Relaxed structures: Fm-3m Pt(111) on I4/m Ti5Te4(110)

12 cells of Pt(111) on 3 of Ti5Te4(110), with [3-2-1] along [1-1-1]; the film is strained by +3.4% and −3.2% in the plane and +0.0% along its normal. The learned potential PET-MAD placed the film on the substrate, for up to three pairs of terminations. DFT then relaxed up to 6 Å on each side of the interface, with the rest of the substrate held and the rest of the film rigid, and the same atoms of each slab alone.

The interface (Pt72Te24Ti30), relaxed in r2SCAN+rVV10:
126
Lattice="-1.8688 7.1785 0 -11.213 0 0 0 0 40.32" pbc="T T F"
Te -9.345 5.594 7.409
Te -5.607 5.594 7.409
Te -1.87 5.594 7.409
Ti -9.347 0.383 7.933
Ti -5.609 0.383 7.933
Ti -1.871 0.383 7.933
Te -11.214 2.398 8.191
Te -7.476 2.398 8.191
Te -3.739 2.398 8.191
Ti -11.212 4.888 9.382
Ti -7.474 4.888 9.382
Ti -3.737 4.888 9.382
Ti -9.345 7.144 9.896
Ti -5.607 7.144 9.896
Ti -1.869 7.144 9.896
Ti -9.343 2.22 10.266
Ti -5.606 2.22 10.266
Ti -1.868 2.22 10.266
Te -9.345 4.725 11.442
Te -5.607 4.725 11.442
Te -1.869 4.725 11.442
Ti -11.213 6.724 12.057
Ti -7.475 6.724 12.057
Ti -3.738 6.724 12.057
Te -11.213 1.59 12.258
Te -7.475 1.59 12.258
Te -3.738 1.59 12.258
Te -11.213 5.589 14.59
Te -7.475 5.589 14.59
Te -3.738 5.589 14.59
Ti -11.213 0.455 14.791
Ti -7.475 0.455 14.791
Ti -3.738 0.455 14.791
Te -9.352 2.422 15.413
Te -5.609 2.424 15.39
Te -1.856 2.418 15.411
Ti -9.338 4.981 16.562
Ti -5.604 4.981 16.58
Ti -1.877 4.979 16.555
Ti -11.212 7.169 17.011
Ti -7.476 7.152 17
Ti -3.722 7.152 17.018
Ti -7.464 2.231 17.405
Ti -3.74 2.224 17.39
Ti -11.21 2.21 17.456
Te -7.468 4.749 18.599
Te -3.732 4.729 18.59
Te -11.217 4.759 18.569
Te -5.611 1.604 19.319
Te -1.883 1.618 19.356
Te -9.322 1.682 19.352
Ti -9.376 6.646 19.521
Ti -5.593 6.621 19.458
Ti -1.841 6.649 19.528
Pt -4.165 5.216 21.329
Pt -6.942 5.202 21.363
Pt -9.404 0.32 21.588
Pt -5.433 2.835 21.637
Pt -9.726 5.183 21.572
Pt -1.388 5.185 21.559
Pt -6.639 0.422 21.715
Pt -3.844 0.444 21.716
Pt -0.999 0.436 21.687
Pt -2.614 2.837 21.671
Pt -8.306 2.865 21.697
Pt -11.075 2.908 21.777
Pt -5.534 5.968 23.849
Pt -6.834 3.622 23.89
Pt -4.018 3.634 23.875
Pt -11.155 6.005 23.903
Pt -8.312 5.983 23.913
Pt -2.773 6.008 23.898
Pt -10.832 1.213 23.971
Pt -8.044 1.218 23.964
Pt -5.242 1.235 23.998
Pt -2.441 1.228 23.997
Pt -9.634 3.634 24.011
Pt -1.23 3.639 24
Pt -5.407 4.429 26.144
Pt -9.443 2.024 26.221
Pt -6.653 2.046 26.217
Pt -1.036 2.038 26.231
Pt -3.853 2.059 26.221
Pt -11.023 4.446 26.212
Pt -8.193 4.43 26.19
Pt -2.629 4.442 26.176
Pt -12.565 6.813 26.185
Pt -9.744 6.811 26.181
Pt -6.936 6.815 26.184
Pt -4.16 6.819 26.185
Pt -9.326 0.466 28.435
Pt -6.522 0.466 28.435
Pt -3.719 0.466 28.435
Pt -0.916 0.466 28.435
Pt -10.883 2.859 28.435
Pt -8.08 2.859 28.435
Pt -5.277 2.859 28.435
Pt -2.473 2.859 28.435
Pt -12.44 5.252 28.435
Pt -9.637 5.252 28.435
Pt -6.834 5.252 28.435
Pt -4.031 5.252 28.435
Pt -10.758 1.266 30.679
Pt -7.955 1.266 30.679
Pt -5.151 1.266 30.679
Pt -2.348 1.266 30.679
Pt -9.512 3.659 30.679
Pt -6.709 3.659 30.679
Pt -3.906 3.659 30.679
Pt -1.102 3.659 30.679
Pt -11.069 6.052 30.679
Pt -8.266 6.052 30.679
Pt -5.463 6.052 30.679
Pt -2.66 6.052 30.679
Pt -9.395 2.071 32.964
Pt -6.592 2.071 32.964
Pt -3.789 2.071 32.964
Pt -0.986 2.071 32.964
Pt -10.953 4.464 32.964
Pt -8.149 4.464 32.964
Pt -5.346 4.464 32.964
Pt -2.543 4.464 32.964
Pt -12.51 6.857 32.964
Pt -9.707 6.857 32.964
Pt -6.904 6.857 32.964
Pt -4.1 6.857 32.964

The strained slab of Fm-3m Pt(111) alone (Pt72), relaxed in r2SCAN+rVV10:
72
Lattice="-1.8688 7.1785 0 -11.213 0 0 0 0 25.6" pbc="T T F"
Pt -9.451 0.391 7.19
Pt -6.649 0.392 7.19
Pt -3.847 0.393 7.19
Pt -1.042 0.392 7.19
Pt -11.009 2.785 7.189
Pt -8.206 2.784 7.189
Pt -5.402 2.784 7.189
Pt -2.599 2.785 7.189
Pt -9.761 5.176 7.19
Pt -6.957 5.176 7.189
Pt -4.157 5.178 7.189
Pt -1.353 5.177 7.19
Pt -10.856 1.201 9.458
Pt -8.053 1.202 9.459
Pt -5.25 1.203 9.459
Pt -2.446 1.202 9.458
Pt -9.61 3.594 9.459
Pt -6.807 3.595 9.458
Pt -4.004 3.595 9.458
Pt -1.2 3.594 9.458
Pt -11.167 5.987 9.458
Pt -8.363 5.987 9.458
Pt -5.56 5.988 9.459
Pt -2.757 5.987 9.458
Pt -9.464 2.017 11.691
Pt -6.661 2.017 11.691
Pt -3.857 2.017 11.691
Pt -1.054 2.017 11.691
Pt -11.021 4.41 11.691
Pt -8.218 4.41 11.691
Pt -5.414 4.41 11.691
Pt -2.611 4.41 11.691
Pt -12.578 6.802 11.691
Pt -9.775 6.803 11.691
Pt -6.972 6.803 11.691
Pt -4.168 6.803 11.691
Pt -9.318 0.432 13.923
Pt -6.515 0.432 13.923
Pt -3.712 0.432 13.923
Pt -0.908 0.432 13.923
Pt -10.876 2.824 13.923
Pt -8.072 2.824 13.923
Pt -5.269 2.824 13.923
Pt -2.466 2.824 13.923
Pt -12.433 5.217 13.923
Pt -9.63 5.217 13.923
Pt -6.826 5.217 13.923
Pt -4.023 5.217 13.923
Pt -10.75 1.232 16.167
Pt -7.947 1.232 16.167
Pt -5.144 1.232 16.167
Pt -2.341 1.232 16.167
Pt -9.504 3.624 16.167
Pt -6.701 3.624 16.167
Pt -3.898 3.624 16.167
Pt -1.095 3.624 16.167
Pt -11.062 6.017 16.167
Pt -8.259 6.017 16.167
Pt -5.455 6.017 16.167
Pt -2.652 6.017 16.167
Pt -9.388 2.037 18.452
Pt -6.585 2.037 18.452
Pt -3.781 2.037 18.452
Pt -0.978 2.037 18.452
Pt -10.945 4.43 18.452
Pt -8.142 4.43 18.452
Pt -5.339 4.43 18.452
Pt -2.536 4.43 18.452
Pt -12.503 6.823 18.452
Pt -9.699 6.823 18.452
Pt -6.896 6.823 18.452
Pt -4.093 6.823 18.452
